Relaxed structures from a DFT study of these cases:
- an O vacancy with added H near the interface of amorphous Al2O3 on amorphous InGaZnO4
- an O vacancy near the interface of amorphous Al2O3 on amorphous InGaZnO4

They can include metastable forms and reference structures, such as a clean host or a free molecule. Learned potentials proposed many of the starting structures, and made any amorphous part.

A periodic cell (Al52Ga20HIn20O157Zn20, charge +3), relaxed in r2SCAN:
270
Lattice="11 0 0 0 11 0 0 0 25.6374" pbc="T T T"
O 7.54 9.446 0.246
Ga 8.311 3.703 0.257
O 0.285 9.898 0.273
In 2.594 3.903 0.442
Zn 6.935 0.235 0.642
Zn 3.582 0.35 0.606
O 5.716 7.145 0.716
In 9.395 9.059 1.005
Ga 5.708 5.248 1.059
In 10.924 6.11 1.104
In 3.575 7.435 1.077
O 1.376 7.656 1.14
O 5.858 3.192 1.159
O 8.984 5.231 1.174
O 3.848 5.295 1.375
O 9.128 2.559 1.504
Zn 10.99 2.88 1.589
O 3.319 9.705 1.611
O 3.347 2.078 1.715
O 0.521 0.98 1.786
Zn 1.445 9.55 1.86
O 0.964 4.425 2.144
O 5.721 0.175 2.326
Ga 5.373 1.994 2.401
O 8.809 10.583 2.423
O 9.601 7.518 2.532
O 6.379 5.477 2.898
Ga 10.377 0.299 3.045
Zn 8.422 5.828 2.964
O 4.266 7.609 3.121
Zn 8.701 2.847 3.306
Ga 2.71 1.89 3.427
O 0.368 9.704 3.505
In 4.269 9.805 3.483
O 7.047 1.981 3.578
O 1.006 6.699 3.729
Zn 4.906 4.628 3.878
Ga 1.329 4.874 3.892
O 4.498 2.613 4.025
Ga 10.676 7.969 3.963
In 7.37 10.794 4.026
O 2.878 0.272 4.184
O 9.291 4.36 4.33
Zn 2.817 7.105 4.28
In 6.003 7.234 4.294
O 9.994 1.443 4.441
O 1.567 2.952 4.378
O 6.022 9.293 4.468
O 3.161 5.147 4.552
O 7.935 6.837 4.964
Zn 1.576 10.099 5.036
Ga 6.085 2.357 5.111
O 2.97 8.785 5.168
Zn 10.693 3.162 5.34
O 6.172 4.121 5.522
O 8.73 10.042 5.481
O 10.644 8.104 5.775
O 6.485 0.802 5.858
O 0.758 4.853 5.853
In 8.238 5.009 6.003
In 2.604 3.86 6.159
O 5.054 6.738 6.187
In 9.803 0.521 6.449
In 8.67 8.226 6.607
H 5.17 3.798 6.673
Zn 0.283 6.504 6.731
O 0.82 10.668 6.741
O 9.855 2.598 7.042
In 3.889 8.283 6.959
Zn 2.561 0.639 7.336
O 1.84 2.403 7.333
O 4.386 3.772 7.338
O 9.401 6.266 7.379
O 4.131 10.403 7.353
Zn 5.766 5.638 7.573
O 1.738 7.613 7.611
In 6.396 10.754 7.635
O 7.399 4.459 7.842
O 6.997 8.711 7.775
Ga 0.771 9.2 7.905
O 8.45 0.413 8.092
In 8.108 2.544 8.527
O 6.113 1.777 8.639
O 10.069 9.006 8.609
Ga 4.457 2.506 8.78
In 0.298 2.979 8.763
O 4.221 8.279 9.045
Zn 8.661 5.473 9.075
O 3.386 1.045 9.239
O 1.954 9.707 9.317
Ga 3.931 10.132 9.317
O 0.052 1.016 9.427
O 5.808 6.068 9.403
O 9.483 3.763 9.621
Zn 2.235 7.578 9.594
In 6.343 8.123 9.733
O 5.794 10.309 9.765
O 1.678 3.953 9.946
In 9.415 10.921 9.958
O 8.294 7.039 10.223
Ga 9.954 7.902 10.171
Zn 1.645 0.364 10.255
O 4.412 3.497 10.314
O 0.451 6.909 10.336
O 8.14 1.5 10.546
Zn 6.273 1.048 10.622
Ga 4.67 5.301 10.616
O 3.19 6.472 10.823
Ga 2.763 3.038 11.196
O 9.757 9.382 11.299
In 1.164 5.376 11.62
O 2.143 1.419 11.71
In 9.202 2.836 11.788
O 3.383 9.44 11.793
Ga 4.231 7.575 12.025
O 5.896 8.519 11.965
Zn 7.571 6.306 12.065
O 5.243 1.231 12.194
O 5.442 5.976 12.165
O 10.981 3.697 12.258
O 8.118 4.537 12.372
O 2.883 4.318 12.461
Zn 4.946 10.362 12.534
O 10.122 1.054 12.744
Ga 0.924 1.277 13.081
Ga 9.81 8.999 13.133
O 8.312 7.805 13.202
Ga 2.28 9.151 13.329
O 0.546 8.305 13.392
O 3.233 7.42 13.515
Zn 4.313 4.878 13.556
O 0.583 5.654 13.641
Ga 5.946 2.039 13.669
O 7.804 2.189 13.704
Ga 6.71 8.471 13.802
O 1.549 10.776 13.916
O 5.881 3.836 13.991
Al 0.074 4.032 14.081
Al 7.747 4.082 14.051
O 6.246 10.227 14.073
O 1.03 2.561 14.322
O 9.502 9.966 14.635
Al 0.647 7.029 14.656
In 9.303 1.088 14.803
O 9.433 3.812 14.821
O 7.472 5.625 15.004
O 3.175 9.299 15.084
O 5.742 7.652 15.224
Al 3.657 7.566 15.343
O 5.314 1.479 15.351
O 4.138 5.752 15.352
O 10.214 7.276 15.624
O 1.985 6.829 15.74
Al 1.997 10.478 15.666
Al 6.176 10.967 15.689
O 3.09 3.462 15.805
Al 5.846 5.75 15.837
Al 8.646 6.527 16.049
Al 1.427 2.56 16.076
O 0.67 4.305 16.053
Al 2.448 5.1 16.091
Al 9.852 9.011 16.132
O 7.819 0.345 16.219
O 2.286 1.05 16.297
O 8.187 8.284 16.345
O 10.55 1.901 16.444
Al 4.608 2.803 16.397
O 0.518 9.687 16.352
Al 9.822 3.596 16.659
O 5.766 4.141 16.747
O 5.54 9.783 16.808
Al 6.53 8.262 16.949
O 8.085 2.828 17.228
O 8.93 5.166 17.177
O 3.964 7.699 17.295
O 6.665 6.432 17.362
Al 7.29 4.339 17.618
O 2.752 10.204 17.68
Al 7.905 1.178 17.778
O 4.318 1.983 17.917
O 2.525 5.244 17.855
Al 4.203 9.34 17.862
O 1.549 2.612 18.049
Al 2.66 1.098 18.134
Al 1.012 9.613 18.065
Al 2.742 6.906 18.342
O 10.328 3.536 18.486
O 10.177 9.116 18.479
O 6.493 0.561 18.648
Al 10.897 1.812 18.641
Al 1.166 4.332 18.644
O 1.387 7.987 18.579
O 9.335 0.833 18.745
O 6.754 8.53 18.727
O 0.882 0.224 18.824
O 0.131 5.774 18.886
Al 9.468 5.072 19.2
Al 7.217 6.813 19.15
O 7.475 4.77 19.324
O 8.956 6.862 19.321
Al 10.705 7.463 19.262
Al 5.133 1.552 19.461
O 4.564 9.374 19.645
Al 9.489 10.31 19.627
Al 6.394 10.003 19.791
O 3.361 0.926 19.875
O 3.475 6.761 19.946
O 1.897 4.256 20.34
O 0.455 1.925 20.443
O 5.972 6.42 20.367
O 6.003 2.834 20.45
O 8.01 10.188 20.504
Al 0.98 0.208 20.708
Al 4.856 7.789 20.746
Al 6.175 4.651 20.779
O 5.589 0.386 20.886
O 9.783 4.726 20.927
O 2.095 9.782 20.862
Al 3.775 10.515 20.932
O 0.113 7.502 20.998
Al 2.963 5.493 21.055
O 10.461 10.353 21.061
Al 1.316 3.007 21.46
O 6.199 8.812 21.491
O 4.395 4.603 21.648
Al 6.616 1.686 21.796
Al 0.062 5.798 21.791
Al 1.683 8.178 21.761
O 3.618 8.211 22.025
Al 7.618 9.624 22.127
O 8.288 2.342 22.24
O 1.823 6.281 22.153
O 7.211 4.852 22.302
Al 8.901 4.184 22.372
O 0.996 0.475 22.536
O 2.703 2.454 22.496
O 0.432 3.959 22.621
O 3.887 10.931 22.753
Al 4.156 3.37 22.891
Al 10.627 10.227 22.852
O 7.037 0.112 23.026
O 9.077 9.074 22.993
O 5.627 2.404 23.118
O 9.801 5.926 23.093
Al 2.481 0.846 23.289
O 0.786 8.857 23.284
Al 4.145 7.89 23.646
Al 6.603 5.745 23.706
O 5.048 6.432 23.701
Al 9.283 7.452 23.741
Al 5.379 10.804 23.71
Al 8.693 1.663 23.843
O 10.02 0.515 24.211
O 9.343 3.507 24.218
O 7.598 7.146 24.219
Al 0.123 3.906 24.308
O 5.348 9.113 24.277
O 4.073 3.46 24.674
O 2.833 8.014 24.792
O 2.17 0.5 24.959
Al 5.729 2.627 24.987
Al 1.055 8.374 25.005
O 6.722 4.587 25.1
O 5.21 0.787 25.214
O 7.501 1.931 25.161
O 1.007 5.126 25.203
O 10.268 7.645 25.223
Al 6.535 8.178 25.209
O 0.679 2.566 25.35
Al 0.471 0.717 25.492

A periodic cell (Al52Ga20HIn20O157Zn20, net moment 1 μB), relaxed in r2SCAN:
270
Lattice="11 0 0 0 11 0 0 0 25.6374" pbc="T T T"
O 7.592 9.478 0.205
O 0.294 9.913 0.238
Ga 8.294 3.752 0.304
In 2.579 3.942 0.476
O 5.71 7.186 0.64
Zn 6.968 0.25 0.655
Zn 3.56 0.514 0.654
O 5.867 3.216 1.147
Ga 5.705 5.301 1.058
O 8.982 5.318 1.089
In 3.585 7.502 1.07
O 1.399 7.709 1.125
In 9.423 9.082 1.051
In 10.955 6.138 1.165
O 3.85 5.375 1.298
O 3.085 2.186 1.596
O 9.061 2.651 1.601
Zn 10.964 2.887 1.622
O 3.356 9.792 1.573
O 0.411 0.971 1.738
Zn 1.478 9.625 1.843
O 0.931 4.448 2.173
O 5.848 0.264 2.328
Ga 5.813 2.095 2.534
O 9.655 7.536 2.533
O 8.807 10.595 2.457
O 6.412 5.542 2.84
Zn 8.459 5.809 2.954
Ga 10.381 0.294 3.088
O 4.306 7.679 3.082
Ga 2.851 1.999 3.385
Zn 8.843 2.867 3.503
O 0.412 9.72 3.498
In 4.292 9.858 3.467
O 1.056 6.711 3.702
O 7.145 2.075 3.828
O 4.598 2.686 3.825
Zn 5.002 4.687 3.931
Ga 1.331 4.869 3.951
Ga 10.736 7.975 3.98
O 2.923 0.343 4.117
In 7.39 10.886 4.12
O 9.378 4.53 4.255
Zn 2.877 7.113 4.268
In 6.032 7.296 4.311
O 1.689 2.992 4.376
O 10.111 1.469 4.483
O 3.214 5.176 4.523
O 6.031 9.364 4.464
O 7.944 6.878 4.988
Zn 1.627 10.184 5.026
O 2.978 8.824 5.129
Ga 5.757 2.407 5.428
O 6.184 4.213 5.505
O 8.784 10.044 5.469
Zn 0.103 2.947 5.621
O 10.673 8.104 5.785
O 6.574 0.865 5.933
O 0.861 4.869 5.885
In 8.289 4.983 5.959
O 5.05 6.776 6.143
H 4.258 2.235 6.27
In 2.8 3.949 6.253
In 9.784 0.523 6.49
In 8.672 8.219 6.591
Zn 0.3 6.497 6.737
O 0.841 10.709 6.736
In 3.883 8.274 6.935
O 1.592 2.456 7.141
O 9.795 2.607 7.062
Zn 2.628 0.808 7.205
O 4.101 10.415 7.324
Zn 5.652 5.325 7.375
O 9.42 6.279 7.388
O 1.753 7.641 7.621
In 6.347 10.799 7.663
O 4.065 4.217 7.845
O 7.444 4.415 7.797
O 7.017 8.781 7.773
Ga 0.802 9.241 7.893
O 8.417 0.413 8.132
In 8.086 2.542 8.517
O 10.103 9.029 8.625
O 6.04 1.863 8.66
Ga 4.395 2.677 8.792
In 0.279 3.019 8.782
Zn 8.592 5.482 9.027
O 4.197 8.3 9.044
O 3.31 1.164 9.136
Ga 3.874 10.177 9.244
O 5.86 6.057 9.259
O 1.953 9.75 9.344
O 10.975 1.09 9.532
Zn 2.258 7.565 9.581
In 6.316 8.1 9.639
O 9.462 3.784 9.652
O 5.695 10.361 9.793
O 1.699 3.904 10.013
In 9.367 10.904 9.972
Ga 9.973 7.889 10.144
Zn 1.637 0.463 10.188
O 8.306 7.035 10.226
O 0.482 6.915 10.375
O 4.495 3.465 10.493
Ga 4.729 5.31 10.468
Zn 6.18 1.153 10.582
O 8.086 1.498 10.574
O 3.213 6.42 10.803
Ga 2.811 3.038 11.276
O 9.769 9.356 11.31
In 1.166 5.346 11.618
O 2.179 1.395 11.734
In 9.209 2.842 11.721
O 3.375 9.383 11.829
Zn 7.58 6.284 12.005
Ga 4.228 7.546 11.993
O 5.894 8.506 11.974
O 5.464 5.958 12.09
O 5.222 1.215 12.227
O 10.985 3.653 12.269
O 8.134 4.523 12.399
Zn 4.99 10.33 12.434
O 2.797 4.28 12.596
O 10.108 1.055 12.766
Ga 0.921 1.255 13.062
Ga 9.804 8.957 13.117
O 8.313 7.758 13.229
Ga 2.284 9.12 13.333
O 0.55 8.283 13.428
Zn 4.342 4.909 13.471
O 3.262 7.368 13.518
O 0.517 5.63 13.645
Ga 5.923 2.035 13.681
O 7.775 2.174 13.757
Ga 6.694 8.441 13.771
O 1.534 10.751 13.923
O 5.869 3.839 14.014
Al 0.065 3.991 14.066
Al 7.752 4.049 14.055
O 6.255 10.197 14.075
O 0.995 2.509 14.352
O 9.497 9.942 14.617
Al 0.64 6.991 14.661
In 9.304 1.076 14.79
O 9.438 3.774 14.844
O 7.48 5.58 15.032
O 3.137 9.248 15.11
O 5.745 7.613 15.227
Al 3.655 7.521 15.332
O 5.316 1.454 15.374
O 4.136 5.71 15.359
O 10.216 7.25 15.644
O 1.982 6.782 15.738
Al 1.966 10.448 15.659
Al 6.187 10.938 15.676
O 3.083 3.414 15.834
Al 5.842 5.699 15.825
Al 1.421 2.529 16.092
O 0.673 4.275 16.083
Al 2.459 5.06 16.09
Al 8.647 6.501 16.055
Al 9.84 8.989 16.093
O 7.828 0.317 16.226
O 2.268 1.009 16.317
Al 4.605 2.768 16.413
O 8.188 8.257 16.361
O 0.489 9.674 16.376
O 10.547 1.873 16.491
Al 9.827 3.576 16.668
O 5.757 4.107 16.772
O 5.535 9.758 16.799
Al 6.518 8.227 16.933
O 8.081 2.808 17.241
O 8.934 5.146 17.191
O 3.966 7.671 17.298
O 6.662 6.396 17.364
Al 7.29 4.322 17.622
O 2.741 10.172 17.706
Al 7.901 1.154 17.779
O 4.306 1.947 17.933
O 2.528 5.22 17.861
Al 4.199 9.316 17.854
O 1.551 2.592 18.065
Al 0.999 9.592 18.086
Al 2.646 1.065 18.151
Al 2.74 6.884 18.341
O 10.324 3.521 18.499
O 10.186 9.101 18.539
O 6.487 0.535 18.647
Al 10.887 1.794 18.628
Al 1.158 4.314 18.64
O 1.381 7.957 18.568
O 6.747 8.505 18.714
O 0.874 0.215 18.828
O 9.324 0.817 18.759
O 0.122 5.757 18.882
Al 7.21 6.793 19.145
Al 9.464 5.053 19.21
O 7.476 4.745 19.33
O 8.947 6.842 19.329
Al 10.7 7.445 19.27
Al 5.125 1.518 19.473
O 4.557 9.349 19.637
Al 9.481 10.303 19.651
Al 6.386 9.972 19.793
O 3.344 0.897 19.892
O 3.465 6.747 19.951
O 1.876 4.255 20.346
O 5.955 6.392 20.345
O 0.446 1.925 20.442
O 6.002 2.804 20.448
O 7.997 10.176 20.51
Al 0.974 0.21 20.713
Al 4.852 7.767 20.745
Al 6.163 4.626 20.779
O 2.067 9.766 20.843
O 5.574 0.355 20.879
O 9.781 4.714 20.939
Al 3.758 10.474 20.947
O 0.113 7.482 21
Al 2.956 5.479 21.06
O 10.449 10.37 21.079
Al 1.299 3.004 21.473
O 6.209 8.778 21.461
O 4.386 4.572 21.622
Al 6.611 1.658 21.811
Al 0.066 5.787 21.811
Al 1.67 8.18 21.77
O 3.619 8.258 22.005
Al 7.6 9.613 22.137
O 8.277 2.339 22.24
O 1.834 6.288 22.158
O 7.198 4.856 22.291
Al 8.881 4.195 22.384
O 1.002 0.479 22.527
O 2.698 2.46 22.489
O 0.444 3.982 22.637
O 3.871 10.936 22.755
Al 4.152 3.369 22.903
Al 10.615 10.244 22.869
O 6.996 0.101 23.003
O 9.07 9.078 22.987
O 5.619 2.398 23.114
O 9.795 5.941 23.088
Al 2.473 0.86 23.299
O 0.776 8.865 23.272
O 5.032 6.439 23.582
Al 4.152 7.908 23.63
Al 6.588 5.762 23.696
Al 5.357 10.827 23.731
Al 9.288 7.464 23.761
Al 8.717 1.723 23.862
O 10.006 0.529 24.184
O 9.317 3.543 24.197
O 7.587 7.167 24.182
O 5.367 9.123 24.244
Al 0.1 3.941 24.329
O 4.069 3.477 24.669
O 2.835 8.041 24.759
O 2.151 0.536 24.956
Al 5.719 2.639 25.003
Al 1.054 8.394 25.008
O 6.703 4.612 25.081
O 5.205 0.808 25.217
O 7.51 1.948 25.162
O 1.002 5.151 25.212
O 10.277 7.663 25.224
Al 6.569 8.224 25.194
O 0.581 2.577 25.338
Al 0.45 0.743 25.503

A periodic cell (Al52Ga20HIn20O157Zn20, charge +2, net moment 1 μB), relaxed in r2SCAN:
270
Lattice="11 0 0 0 11 0 0 0 25.6374" pbc="T T T"
O 7.548 9.455 0.224
Ga 8.305 3.716 0.257
O 0.289 9.899 0.255
In 2.59 3.902 0.45
Zn 3.583 0.369 0.62
Zn 6.949 0.243 0.653
O 5.715 7.146 0.693
In 9.399 9.062 1.002
O 5.855 3.194 1.147
Ga 5.704 5.251 1.06
In 10.929 6.115 1.116
In 3.573 7.445 1.071
O 1.377 7.664 1.125
O 8.982 5.246 1.157
O 3.845 5.308 1.349
O 9.12 2.572 1.495
Zn 10.984 2.88 1.589
O 3.318 9.71 1.599
O 3.335 2.093 1.715
O 0.502 0.977 1.765
Zn 1.444 9.557 1.855
O 0.972 4.419 2.135
O 5.718 0.184 2.309
Ga 5.385 2.005 2.405
O 8.798 10.596 2.398
O 9.602 7.525 2.519
O 6.379 5.475 2.885
Ga 10.369 0.299 3.038
Zn 8.424 5.827 2.963
O 4.265 7.617 3.107
Zn 8.707 2.845 3.31
Ga 2.723 1.907 3.442
O 0.362 9.708 3.494
In 4.262 9.809 3.48
O 7.045 1.989 3.574
O 1.003 6.702 3.694
Zn 4.918 4.636 3.902
Ga 1.325 4.876 3.888
O 4.504 2.618 4.02
Ga 10.675 7.968 3.96
In 7.37 10.797 4.022
O 2.87 0.274 4.172
O 9.302 4.373 4.309
Zn 2.814 7.109 4.269
In 6.004 7.239 4.291
O 9.989 1.455 4.422
O 1.568 2.962 4.385
O 3.16 5.157 4.537
O 6.02 9.297 4.453
O 7.944 6.839 4.949
Zn 1.569 10.102 5.036
Ga 6.089 2.36 5.118
O 2.964 8.788 5.158
Zn 10.696 3.172 5.338
O 6.174 4.126 5.521
O 8.743 10.042 5.457
O 6.481 0.795 5.847
O 0.753 4.873 5.842
O 10.654 8.108 5.769
In 8.252 5.011 5.998
In 2.603 3.897 6.176
O 5.057 6.743 6.181
In 9.805 0.528 6.435
In 8.669 8.229 6.591
H 5.167 3.809 6.686
Zn 0.285 6.514 6.742
O 0.824 10.679 6.745
O 9.858 2.608 7.036
In 3.881 8.279 6.955
Zn 2.573 0.658 7.311
O 1.851 2.422 7.343
O 4.129 10.404 7.349
O 4.392 3.805 7.358
O 9.405 6.279 7.383
Zn 5.779 5.651 7.57
O 1.741 7.619 7.62
In 6.389 10.758 7.632
O 7.403 4.466 7.841
O 7.002 8.719 7.773
Ga 0.778 9.213 7.912
O 8.445 0.419 8.077
In 8.108 2.549 8.516
O 6.106 1.78 8.638
O 10.075 9.015 8.621
Ga 4.449 2.514 8.777
In 0.299 2.99 8.758
Zn 8.662 5.479 9.069
O 4.219 8.281 9.051
O 3.381 1.051 9.243
O 1.955 9.712 9.334
Ga 3.925 10.138 9.305
O 5.82 6.076 9.407
O 0.037 1.04 9.462
O 9.48 3.766 9.628
Zn 2.242 7.581 9.601
In 6.347 8.133 9.726
O 5.782 10.313 9.777
In 9.406 10.907 9.934
O 1.682 3.949 9.965
Zn 1.641 0.383 10.248
O 8.3 7.038 10.235
Ga 9.961 7.901 10.173
O 4.421 3.496 10.325
O 0.462 6.913 10.356
O 8.139 1.493 10.545
Zn 6.267 1.06 10.612
Ga 4.682 5.303 10.609
O 3.196 6.464 10.832
Ga 2.774 3.033 11.204
O 9.764 9.381 11.305
In 1.173 5.368 11.622
O 2.154 1.413 11.725
In 9.21 2.836 11.763
O 3.381 9.427 11.816
Ga 4.228 7.572 12.03
O 5.893 8.518 11.982
Zn 7.579 6.298 12.053
O 5.247 1.231 12.2
O 5.446 5.972 12.171
O 10.98 3.694 12.264
O 8.121 4.528 12.381
O 2.876 4.302 12.485
Zn 4.959 10.358 12.515
O 10.122 1.065 12.765
Ga 0.927 1.275 13.085
Ga 9.809 8.989 13.127
O 8.314 7.791 13.214
Ga 2.28 9.146 13.339
O 0.547 8.3 13.408
Zn 4.319 4.88 13.548
O 3.235 7.407 13.527
Ga 5.943 2.036 13.675
O 7.798 2.185 13.725
O 0.59 5.644 13.652
Ga 6.707 8.463 13.797
O 1.542 10.771 13.928
O 5.879 3.834 14.006
Al 0.072 4.023 14.076
Al 7.75 4.071 14.054
O 6.249 10.221 14.079
O 1.028 2.555 14.334
O 9.499 9.959 14.629
Al 0.651 7.019 14.661
In 9.305 1.085 14.803
O 9.438 3.808 14.831
O 7.475 5.612 15.015
O 3.165 9.288 15.1
O 5.745 7.642 15.23
Al 3.657 7.556 15.347
O 5.315 1.472 15.361
O 4.137 5.742 15.36
O 10.215 7.267 15.627
Al 1.988 10.471 15.673
Al 6.181 10.96 15.69
O 3.09 3.451 15.817
Al 5.846 5.736 15.838
O 1.984 6.82 15.753
Al 1.426 2.554 16.085
O 0.672 4.298 16.075
Al 2.451 5.09 16.096
Al 8.649 6.518 16.051
Al 9.848 9.004 16.114
O 7.825 0.337 16.224
O 2.281 1.041 16.306
Al 4.608 2.794 16.404
O 8.19 8.275 16.353
O 0.506 9.684 16.364
O 10.55 1.894 16.459
Al 9.827 3.592 16.663
O 5.763 4.132 16.759
O 5.54 9.777 16.809
Al 6.528 8.252 16.947
O 8.085 2.823 17.232
O 8.932 5.162 17.184
O 3.967 7.692 17.299
O 6.665 6.422 17.366
Al 7.291 4.335 17.62
O 2.746 10.195 17.689
Al 7.906 1.172 17.78
O 4.314 1.972 17.923
O 2.529 5.237 17.861
Al 4.201 9.335 17.86
Al 2.655 1.09 18.142
O 1.55 2.607 18.058
Al 1.005 9.607 18.076
Al 2.741 6.901 18.342
O 10.327 3.531 18.492
O 10.182 9.112 18.509
O 6.492 0.554 18.648
Al 10.895 1.808 18.64
Al 1.162 4.328 18.641
O 1.386 7.979 18.579
O 6.754 8.523 18.725
O 0.88 0.223 18.828
O 9.333 0.83 18.752
O 0.128 5.77 18.883
Al 9.467 5.067 19.203
Al 7.216 6.807 19.151
O 7.476 4.762 19.327
O 8.953 6.855 19.329
Al 10.703 7.458 19.268
Al 5.132 1.542 19.465
O 4.562 9.367 19.642
Al 9.488 10.311 19.639
Al 6.393 9.994 19.792
O 3.355 0.918 19.881
O 3.474 6.758 19.947
O 1.891 4.257 20.34
O 0.452 1.925 20.446
O 6.004 2.824 20.448
O 5.967 6.411 20.361
O 8.006 10.187 20.508
Al 0.98 0.209 20.713
Al 4.855 7.782 20.744
Al 6.171 4.642 20.777
O 5.584 0.376 20.882
O 9.785 4.718 20.929
O 2.087 9.777 20.855
Al 3.771 10.503 20.936
O 0.113 7.494 21.001
Al 2.962 5.489 21.054
O 10.458 10.361 21.071
Al 1.315 3.007 21.461
O 6.203 8.801 21.48
O 4.393 4.592 21.635
Al 6.615 1.674 21.8
Al 0.066 5.791 21.797
Al 1.68 8.178 21.763
O 3.62 8.224 22.017
Al 7.613 9.62 22.129
O 8.286 2.338 22.238
O 1.829 6.283 22.154
O 7.208 4.85 22.296
Al 8.895 4.186 22.372
O 1.003 0.474 22.538
O 2.704 2.454 22.489
O 0.443 3.969 22.623
O 3.884 10.93 22.752
Al 4.155 3.369 22.891
Al 10.626 10.232 22.859
O 7.022 0.106 23.016
O 9.075 9.074 22.99
O 5.626 2.405 23.113
O 9.796 5.926 23.087
Al 2.485 0.85 23.293
O 0.784 8.858 23.277
Al 4.145 7.887 23.638
Al 6.597 5.746 23.7
O 5.039 6.424 23.663
Al 9.281 7.452 23.74
Al 5.373 10.802 23.717
Al 8.704 1.681 23.847
O 10.02 0.52 24.203
O 9.342 3.513 24.207
O 7.592 7.149 24.204
Al 0.123 3.915 24.311
O 5.349 9.107 24.266
O 4.067 3.457 24.669
O 2.832 8.014 24.778
O 2.174 0.512 24.961
Al 5.726 2.625 24.985
Al 1.054 8.373 25.001
O 6.719 4.59 25.09
O 5.208 0.788 25.21
O 7.501 1.934 25.152
O 1.004 5.135 25.2
O 10.268 7.646 25.215
Al 6.541 8.185 25.205
O 0.671 2.569 25.34
Al 0.472 0.721 25.492
